Relaxed structures: Pm-3n Cr3Si(100) on P-62m TaN(11-20)

4 cells of Cr3Si(100) on 3 of TaN(11-20), with [001] along [0001]; the film is strained by +0.7% and −2.4% in the plane and +0.6% along its normal. The learned potential PET-MAD placed the film on the substrate, for up to three pairs of terminations. DFT then relaxed up to 6 Å on each side of the interface, with the rest of the substrate held and the rest of the film rigid, and the same atoms of each slab alone.

The interface (72 Cr, 45 N, 24 Si and 45 Ta atoms), relaxed in r2SCAN+rVV10:
186
Lattice="8.7149 0 0 0 8.9941 0 0 0 38.4" pbc="T T F"
Ta 0.001 0.013 6.679
Ta 2.905 0.013 6.679
Ta 5.811 0.013 6.679
N 0.002 4.512 6.934
N 2.907 4.512 6.934
N 5.812 4.512 6.934
Ta 1.455 2.999 7.034
Ta 4.36 2.999 7.034
Ta 7.265 2.999 7.034
Ta 1.452 6.022 7.026
Ta 4.357 6.022 7.026
Ta 7.262 6.022 7.026
N 0.003 1.608 7.874
N 2.908 1.608 7.874
N 5.813 1.608 7.874
N 0 7.407 7.869
N 2.905 7.407 7.869
N 5.81 7.407 7.869
Ta 0 4.498 9.31
Ta 2.905 4.498 9.31
Ta 5.81 4.498 9.31
Ta 1.455 1.494 9.473
Ta 4.36 1.494 9.473
Ta 7.265 1.494 9.473
Ta 1.454 7.506 9.473
Ta 4.359 7.506 9.473
Ta 7.264 7.506 9.473
N 0.001 0.003 10.035
N 2.906 0.003 10.035
N 5.811 0.003 10.035
N 0.001 2.785 10.42
N 2.905 2.785 10.42
N 5.811 2.785 10.42
N 0.002 6.211 10.416
N 2.906 6.211 10.416
N 5.811 6.211 10.416
Ta 0 0 12.033
Ta 2.905 0 12.033
Ta 5.81 0 12.033
Ta 1.452 2.998 12.033
Ta 4.357 2.998 12.033
Ta 7.262 2.998 12.033
Ta 1.452 5.996 12.033
Ta 4.357 5.996 12.033
Ta 7.262 5.996 12.033
N 0 4.497 12.59
N 2.905 4.497 12.59
N 5.81 4.497 12.59
N 0 1.766 13.053
N 2.905 1.766 13.053
N 5.81 1.766 13.053
N 0 7.228 13.053
N 2.905 7.228 13.053
N 5.81 7.228 13.053
Ta 1.456 1.483 14.621
Ta 4.354 1.483 14.621
Ta 7.262 1.488 14.611
Ta 0.008 4.5 14.609
Ta 2.905 4.505 14.632
Ta 5.802 4.5 14.609
Ta 7.262 7.501 14.635
Ta 1.458 7.499 14.669
Ta 4.351 7.499 14.669
N 0.003 0 15.224
N 5.807 0 15.224
N 2.905 -0.001 15.273
N 0.025 2.725 15.562
N 2.905 2.724 15.603
N 5.785 2.725 15.562
N 0.03 6.258 15.633
N 5.779 6.258 15.633
N 2.905 6.261 15.711
Ta 7.262 3.006 17.104
Ta 7.262 5.967 17.139
Ta 1.477 3.004 17.173
Ta 4.332 3.004 17.173
Ta 5.843 0.099 17.289
Ta 8.682 0.099 17.289
Ta 1.458 6.008 17.296
Ta 4.352 6.008 17.296
Ta 2.905 0.059 17.378
N 0.033 4.469 17.716
N 5.777 4.469 17.716
N 2.905 4.525 17.936
N 0.013 1.926 18.137
N 5.796 1.926 18.137
N 5.937 7.191 18.143
N 8.588 7.191 18.143
N 2.905 1.857 18.272
N 2.905 7.267 18.417
Cr 1.107 7.85 19.44
Cr 4.703 7.851 19.439
Cr 0.047 3.429 19.46
Cr 5.762 3.428 19.46
Cr 7.262 6.929 19.671
Cr 2.905 4.426 20.012
Cr 2.905 2.344 20.225
Si 0.698 1.103 20.426
Si 5.112 1.103 20.426
Si 0.743 5.601 20.548
Si 5.066 5.601 20.548
Cr 2.905 6.795 20.464
Cr 2.905 0.052 20.603
Cr 7.262 8.946 20.609
Cr 7.262 2.22 20.757
Cr 7.262 4.759 20.766
Cr 0.744 3.345 21.608
Cr 5.066 3.345 21.608
Cr 0.722 7.865 21.645
Cr 5.088 7.865 21.645
Cr 1.818 1.119 22.749
Cr 3.992 1.118 22.749
Si 2.905 3.365 22.704
Si 7.262 7.821 22.749
Cr 6.153 1.088 22.797
Cr 8.371 1.088 22.797
Si 7.262 3.348 22.83
Cr 1.838 5.603 22.762
Cr 3.972 5.603 22.762
Cr 6.179 5.593 22.831
Cr 8.345 5.593 22.831
Si 2.905 7.847 22.774
Cr 0.756 3.362 23.901
Cr 5.054 3.362 23.901
Cr 0.721 7.855 23.917
Cr 5.089 7.855 23.917
Si 0.726 1.109 25.025
Si 5.083 1.109 25.025
Cr 2.905 2.239 25.025
Cr 7.263 2.239 25.025
Cr 2.905 4.477 25.026
Cr 7.262 4.477 25.026
Si 0.726 5.606 25.025
Si 5.083 5.606 25.025
Cr 2.905 6.736 25.025
Cr 7.263 6.736 25.025
Cr 2.905 8.974 25.026
Cr 7.262 8.974 25.026
Cr 0.726 3.358 26.142
Cr 5.083 3.358 26.142
Cr 0.726 7.855 26.142
Cr 5.083 7.855 26.142
Cr 1.825 1.109 27.254
Cr 3.982 1.109 27.254
Cr 6.183 1.109 27.254
Cr 8.34 1.109 27.254
Si 2.905 3.358 27.258
Si 7.262 3.358 27.258
Cr 1.825 5.606 27.254
Cr 3.982 5.606 27.254
Cr 6.183 5.606 27.254
Cr 8.34 5.606 27.254
Si 2.905 7.856 27.258
Si 7.262 7.856 27.258
Cr 0.726 3.357 28.419
Cr 5.083 3.357 28.419
Cr 0.726 7.854 28.419
Cr 5.083 7.854 28.419
Si 0.725 1.11 29.445
Si 5.083 1.11 29.445
Si 0.725 5.607 29.445
Si 5.083 5.607 29.445
Cr 2.904 2.262 29.491
Cr 7.261 2.262 29.491
Cr 2.905 4.454 29.492
Cr 7.262 4.454 29.492
Cr 2.904 6.759 29.491
Cr 7.261 6.759 29.491
Cr 2.905 8.951 29.492
Cr 7.262 8.951 29.492
Cr 0.725 3.36 30.764
Cr 5.082 3.36 30.764
Cr 0.725 7.857 30.764
Cr 5.082 7.857 30.764
Cr 1.878 1.106 31.548
Cr 6.235 1.106 31.548
Cr 1.878 5.603 31.548
Cr 6.235 5.603 31.548
Cr 3.931 1.108 31.551
Cr 8.288 1.108 31.551
Cr 3.931 5.605 31.551
Cr 8.288 5.605 31.551
Si 2.902 3.356 31.792
Si 7.26 3.356 31.792
Si 2.902 7.853 31.792
Si 7.26 7.853 31.792

The strained slab of Pm-3n Cr3Si(100) alone (72 Cr and 24 Si atoms), relaxed in r2SCAN+rVV10:
96
Lattice="8.7149 0 0 0 8.9941 0 0 0 25.6" pbc="T T F"
Cr 0.565 3.327 6.673
Cr 5.233 3.327 6.673
Cr 0.904 7.824 6.671
Cr 4.895 7.824 6.669
Si 0.725 1.078 7.531
Si 5.084 1.079 7.53
Si 0.725 5.576 7.531
Si 5.085 5.576 7.531
Cr 2.903 2.215 7.703
Cr 7.262 2.226 7.704
Cr 2.903 4.439 7.703
Cr 7.262 4.428 7.704
Cr 2.905 6.722 7.705
Cr 7.262 6.711 7.705
Cr 2.904 8.926 7.705
Cr 7.262 8.937 7.705
Cr 0.724 3.327 8.747
Cr 5.081 3.327 8.746
Cr 0.724 7.824 8.745
Cr 5.084 7.824 8.744
Cr 1.806 1.083 9.875
Cr 4.001 1.082 9.875
Cr 6.164 1.075 9.873
Cr 8.358 1.075 9.873
Si 2.904 3.327 9.904
Si 7.261 3.327 9.918
Cr 1.806 5.571 9.875
Cr 4.001 5.572 9.875
Cr 6.164 5.58 9.873
Cr 8.358 5.579 9.873
Si 2.904 7.824 9.918
Si 7.261 7.824 9.904
Cr 0.731 3.327 11.048
Cr 5.077 3.327 11.048
Cr 0.718 7.824 11.047
Cr 5.089 7.824 11.047
Si 0.725 1.078 12.142
Si 5.082 1.078 12.142
Cr 2.904 2.208 12.141
Cr 7.261 2.208 12.141
Cr 2.903 4.446 12.143
Cr 7.261 4.446 12.143
Si 0.725 5.575 12.142
Si 5.082 5.575 12.142
Cr 2.904 6.705 12.141
Cr 7.261 6.705 12.141
Cr 2.903 8.943 12.143
Cr 7.261 8.943 12.143
Cr 0.725 3.327 13.259
Cr 5.082 3.327 13.259
Cr 0.725 7.824 13.259
Cr 5.082 7.824 13.259
Cr 1.824 1.078 14.371
Cr 3.981 1.078 14.371
Cr 6.182 1.078 14.371
Cr 8.339 1.078 14.371
Si 2.903 3.328 14.375
Si 7.261 3.328 14.375
Cr 1.824 5.575 14.371
Cr 3.981 5.575 14.371
Cr 6.182 5.575 14.371
Cr 8.339 5.575 14.371
Si 2.903 7.825 14.375
Si 7.261 7.825 14.375
Cr 0.724 3.326 15.536
Cr 5.082 3.326 15.536
Cr 0.724 7.823 15.536
Cr 5.082 7.823 15.536
Si 0.724 1.079 16.561
Si 5.081 1.079 16.561
Cr 2.903 2.231 16.607
Cr 7.26 2.231 16.607
Cr 2.903 4.423 16.608
Cr 7.261 4.423 16.608
Si 0.724 5.576 16.561
Si 5.081 5.576 16.561
Cr 2.903 6.728 16.607
Cr 7.26 6.728 16.607
Cr 2.903 8.921 16.608
Cr 7.261 8.921 16.608
Cr 0.723 3.329 17.88
Cr 5.081 3.329 17.88
Cr 0.723 7.826 17.88
Cr 5.081 7.826 17.88
Cr 1.876 1.075 18.665
Cr 3.929 1.077 18.667
Cr 6.234 1.075 18.665
Cr 8.287 1.077 18.667
Cr 1.876 5.572 18.665
Cr 3.929 5.574 18.667
Cr 6.234 5.572 18.665
Cr 8.287 5.574 18.667
Si 2.901 3.325 18.909
Si 7.259 3.325 18.909
Si 2.901 7.822 18.909
Si 7.259 7.822 18.909

The interface (72 Cr, 45 N, 24 Si and 45 Ta atoms), relaxed in r2SCAN+rVV10:
186
Lattice="8.7149 0 0 0 8.9941 0 0 0 38.4" pbc="T T F"
Ta 0.001 0.013 6.579
Ta 2.905 0.013 6.579
Ta 5.811 0.013 6.579
N 0.002 4.512 6.834
N 2.907 4.512 6.834
N 5.812 4.512 6.834
Ta 1.455 2.999 6.934
Ta 4.36 2.999 6.934
Ta 7.265 2.999 6.934
Ta 1.452 6.022 6.926
Ta 4.357 6.022 6.926
Ta 7.262 6.022 6.926
N 0.003 1.608 7.774
N 2.908 1.608 7.774
N 5.813 1.608 7.774
N 0 7.407 7.769
N 2.905 7.407 7.769
N 5.81 7.407 7.769
Ta 0 4.498 9.21
Ta 2.905 4.498 9.21
Ta 5.81 4.498 9.21
Ta 1.455 1.494 9.373
Ta 4.36 1.494 9.373
Ta 7.265 1.494 9.373
Ta 1.454 7.506 9.373
Ta 4.359 7.506 9.373
Ta 7.264 7.506 9.373
N 0.001 0.003 9.935
N 2.906 0.003 9.935
N 5.811 0.003 9.935
N 0.001 2.785 10.319
N 2.905 2.785 10.319
N 5.811 2.785 10.319
N 0.002 6.211 10.316
N 2.906 6.211 10.316
N 5.811 6.211 10.316
Ta 0 0 11.933
Ta 2.905 0 11.933
Ta 5.81 0 11.933
Ta 1.452 2.998 11.933
Ta 4.357 2.998 11.933
Ta 7.262 2.998 11.933
Ta 1.452 5.996 11.933
Ta 4.357 5.996 11.933
Ta 7.262 5.996 11.933
N 0 4.497 12.49
N 2.905 4.497 12.49
N 5.81 4.497 12.49
N 0 1.766 12.953
N 2.905 1.766 12.953
N 5.81 1.766 12.953
N 0 7.228 12.953
N 2.905 7.228 12.953
N 5.81 7.228 12.953
Ta 1.453 1.498 14.532
Ta 4.355 1.484 14.537
Ta 7.261 1.486 14.526
Ta 2.903 4.496 14.519
Ta 5.815 4.497 14.53
Ta 8.714 4.497 14.524
Ta 1.453 7.496 14.531
Ta 4.355 7.51 14.536
Ta 7.261 7.508 14.526
N 2.903 0 15.138
N 8.714 0 15.102
N 5.811 0 15.179
N 0.001 2.728 15.515
N 2.896 2.73 15.53
N 5.816 2.703 15.501
N 0.001 6.266 15.515
N 2.896 6.263 15.529
N 5.816 6.291 15.5
Ta 1.457 3.005 17.126
Ta 4.38 3.014 17.067
Ta 7.235 2.994 17.097
Ta 1.457 5.988 17.124
Ta 4.381 5.978 17.064
Ta 7.235 5.999 17.096
Ta 8.711 0 17.153
Ta 2.912 8.993 17.206
Ta 5.808 0 17.287
N 5.792 4.497 17.487
N 8.633 4.497 17.697
N 2.947 4.497 17.752
N 0.019 1.822 17.961
N 0.019 7.171 17.959
N 2.941 1.851 18.108
N 5.778 1.869 18.144
N 2.941 7.141 18.105
N 5.778 7.124 18.143
Si 3.325 4.5 19.604
Si 7.848 4.499 19.597
Cr 4.407 2.156 19.686
Cr 4.405 6.851 19.679
Si 7.569 0.003 19.789
Cr 0.098 2.161 19.791
Cr 0.095 6.839 19.79
Cr 2.203 2.21 19.91
Cr 6.616 2.337 19.901
Cr 6.618 6.66 19.9
Cr 2.203 6.792 19.908
Si 3.314 0.005 20.033
Cr 5.552 4.501 20.706
Cr 1.084 0.003 20.789
Cr 1.183 4.501 20.824
Cr 5.501 0.003 20.902
Cr 7.655 1.143 22.011
Si 5.47 2.274 21.99
Cr 3.315 3.377 21.956
Cr 7.675 3.389 22
Cr 3.315 5.624 21.955
Cr 7.675 5.611 22
Si 5.469 6.728 21.988
Cr 7.654 7.858 22.011
Cr 3.309 1.157 22.086
Si 1.112 2.248 22.064
Si 1.112 6.753 22.064
Cr 3.309 7.845 22.086
Cr 5.503 4.501 23.024
Cr 1.136 0.003 23.084
Cr 5.486 0.003 23.083
Cr 1.151 4.5 23.057
Si 7.677 0.004 24.237
Cr 6.585 2.25 24.248
Si 3.328 4.501 24.224
Si 7.67 4.501 24.242
Cr 6.585 6.751 24.247
Si 3.312 0.004 24.272
Cr 0.039 2.262 24.27
Cr 2.234 2.264 24.267
Cr 4.404 2.253 24.252
Cr 0.039 6.739 24.27
Cr 2.234 6.737 24.266
Cr 4.404 6.747 24.251
Cr 1.136 0.002 25.381
Cr 5.493 0.002 25.381
Cr 1.136 4.499 25.381
Cr 5.493 4.499 25.381
Cr 3.314 1.124 26.497
Cr 7.672 1.124 26.497
Si 1.136 2.252 26.496
Si 5.493 2.252 26.496
Cr 3.315 3.382 26.496
Cr 7.673 3.382 26.496
Cr 3.314 5.621 26.497
Cr 7.672 5.621 26.497
Si 1.136 6.75 26.496
Si 5.493 6.75 26.496
Cr 3.315 7.88 26.496
Cr 7.673 7.88 26.496
Cr 1.137 0.003 27.561
Cr 5.495 0.003 27.561
Cr 1.137 4.5 27.561
Cr 5.495 4.5 27.561
Si 3.315 0.005 28.702
Si 7.673 0.005 28.702
Cr 0.052 2.252 28.747
Cr 2.22 2.252 28.746
Cr 4.409 2.252 28.747
Cr 6.577 2.252 28.746
Si 3.315 4.502 28.702
Si 7.673 4.502 28.702
Cr 0.052 6.749 28.747
Cr 2.22 6.75 28.746
Cr 4.409 6.749 28.747
Cr 6.577 6.75 28.746
Cr 1.137 0.003 29.897
Cr 5.494 0.003 29.897
Cr 1.137 4.5 29.897
Cr 5.494 4.5 29.897
Cr 3.315 1.034 30.951
Cr 7.673 1.034 30.951
Si 1.136 2.252 31.043
Si 5.494 2.252 31.043
Cr 3.316 3.47 30.95
Cr 7.673 3.47 30.95
Cr 3.315 5.531 30.951
Cr 7.673 5.531 30.951
Si 1.136 6.749 31.043
Si 5.494 6.749 31.043
Cr 3.316 7.968 30.95
Cr 7.673 7.968 30.95
Cr 1.13 0.001 31.909
Cr 5.488 0.001 31.909
Cr 1.13 4.498 31.909
Cr 5.488 4.498 31.909

The strained slab of Pm-3n Cr3Si(100) alone (72 Cr and 24 Si atoms), relaxed in r2SCAN+rVV10:
96
Lattice="8.7149 0 0 0 8.9941 0 0 0 25.6" pbc="T T F"
Si 3.292 4.495 6.663
Si 7.65 4.495 6.663
Si 3.292 8.992 6.663
Si 7.65 8.992 6.663
Cr 2.235 2.246 6.918
Cr 4.35 2.246 6.919
Cr 6.593 2.246 6.918
Cr 8.707 2.246 6.919
Cr 2.235 6.743 6.918
Cr 4.35 6.743 6.919
Cr 6.592 6.743 6.918
Cr 8.707 6.743 6.919
Cr 1.114 4.495 7.75
Cr 5.471 4.495 7.75
Cr 1.114 8.992 7.75
Cr 5.471 8.992 7.75
Cr 3.292 1.107 8.992
Cr 7.65 1.107 8.992
Si 1.114 2.246 9.038
Si 5.471 2.246 9.038
Cr 3.292 3.386 8.992
Cr 7.65 3.386 8.992
Cr 3.292 5.604 8.992
Cr 7.65 5.604 8.992
Si 1.114 6.743 9.038
Si 5.471 6.743 9.038
Cr 3.292 7.883 8.992
Cr 7.65 7.883 8.992
Cr 1.114 4.495 10.045
Cr 5.471 4.495 10.045
Cr 1.114 8.992 10.045
Cr 5.471 8.992 10.045
Si 3.292 4.495 11.222
Si 7.65 4.495 11.222
Si 3.292 8.992 11.222
Si 7.65 8.992 11.222
Cr 0.014 2.246 11.252
Cr 2.214 2.247 11.252
Cr 4.371 2.246 11.252
Cr 6.571 2.247 11.252
Cr 0.014 6.744 11.252
Cr 2.214 6.744 11.252
Cr 4.371 6.744 11.252
Cr 6.571 6.744 11.252
Cr 1.114 4.494 12.365
Cr 5.471 4.494 12.365
Cr 1.114 8.991 12.365
Cr 5.471 8.991 12.365
Cr 3.292 1.118 13.481
Cr 7.65 1.118 13.481
Si 1.113 2.247 13.481
Si 5.471 2.247 13.481
Cr 3.293 3.377 13.48
Cr 7.65 3.377 13.48
Cr 3.292 5.615 13.481
Cr 7.65 5.615 13.481
Si 1.113 6.744 13.481
Si 5.471 6.744 13.481
Cr 3.293 7.874 13.48
Cr 7.65 7.874 13.48
Cr 1.115 4.495 14.545
Cr 5.472 4.495 14.545
Cr 1.115 8.992 14.545
Cr 5.472 8.992 14.545
Si 3.293 -0.001 15.686
Si 7.651 -0.001 15.686
Cr 0.029 2.246 15.731
Cr 2.198 2.247 15.73
Cr 4.387 2.246 15.731
Cr 6.555 2.247 15.73
Si 3.293 4.496 15.686
Si 7.651 4.496 15.686
Cr 0.029 6.744 15.731
Cr 2.198 6.744 15.73
Cr 4.387 6.744 15.731
Cr 6.555 6.744 15.73
Cr 1.114 4.494 16.882
Cr 5.472 4.494 16.882
Cr 1.114 8.991 16.882
Cr 5.472 8.991 16.882
Cr 3.293 1.028 17.936
Cr 7.651 1.028 17.936
Cr 3.294 3.465 17.934
Cr 7.651 3.465 17.934
Cr 3.293 5.526 17.936
Cr 7.651 5.526 17.936
Cr 3.294 7.962 17.934
Cr 7.651 7.962 17.934
Si 1.114 2.246 18.028
Si 5.471 2.246 18.028
Si 1.114 6.744 18.028
Si 5.471 6.744 18.028
Cr 1.108 4.493 18.894
Cr 5.465 4.493 18.894
Cr 1.108 8.99 18.894
Cr 5.465 8.99 18.894
